Relaxed crystal structures

LuZrFe4 (F-43m), relaxed in r2SCAN:
{"group": "F-43m", "cell": {"a": 7.149}, "sites": [["Lu", "4a", 0, 0, 0], ["Zr", "4c", 0.25, 0.25, 0.25], ["Fe", "16e", 0.6253, 0.6253, 0.6253]]}

LuHfFe3Co (R3m), relaxed in r2SCAN:
{"group": "R3m", "cell": {"a": 5.033, "c": 12.209}, "sites": [["Lu", "3a", 0, 0, 0.125], ["Hf", "3a", 0, 0, 0.8744], ["Fe", "9b", 0.5004, 0.4996, -0.0004], ["Co", "3a", 0, 0, 0.4996]]}

LuScFe3Co (R3m), relaxed in r2SCAN:
{"group": "R3m", "cell": {"a": 5.048, "c": 12.21}, "sites": [["Lu", "3a", 0, 0, 0.125], ["Sc", "3a", 0, 0, 0.8744], ["Fe", "9b", 0.5002, 0.4998, -0.0004], ["Co", "3a", 0, 0, 0.4995]]}

LuScFe3Co (P63mc), relaxed in r2SCAN:
{"group": "P6_3mc", "cell": {"a": 5.054, "c": 8.173}, "sites": [["Lu", "2b", "1/3", "2/3", 0.063], ["Sc", "2b", "1/3", "2/3", 0.4381], ["Co", "2a", 0, 0, 0.0011], ["Fe", "6c", 0.8338, 0.1662, 0.2508]]}

LuScFe4 (F-43m), relaxed in r2SCAN:
{"group": "F-43m", "cell": {"a": 7.133}, "sites": [["Lu", "4a", 0, 0, 0], ["Sc", "4c", 0.25, 0.25, 0.25], ["Fe", "16e", 0.6251, 0.6251, 0.6251]]}

LuScFe3Co (P213), relaxed in r2SCAN:
{"group": "P2_13", "cell": {"a": 7.106}, "sites": [["Lu", "4a", 0, 0, 0], ["Sc", "4a", 0.2506, 0.2506, 0.2506], ["Co", "4a", 0.625, 0.625, 0.625], ["Fe", "12b", 0.1249, 0.3734, 0.8768]]}

LuScFe3Co (R-3m), relaxed in r2SCAN:
{"group": "R-3m", "cell": {"a": 5.049, "c": 24.414}, "sites": [["Lu", "6c", 0, 0, 0.1882], ["Sc", "6c", 0, 0, 0.3136], ["Co", "3a", 0, 0, 0], ["Co", "3b", 0, 0, 0.5], ["Fe", "18h", 0.4998, 0.5002, 0.2513]]}
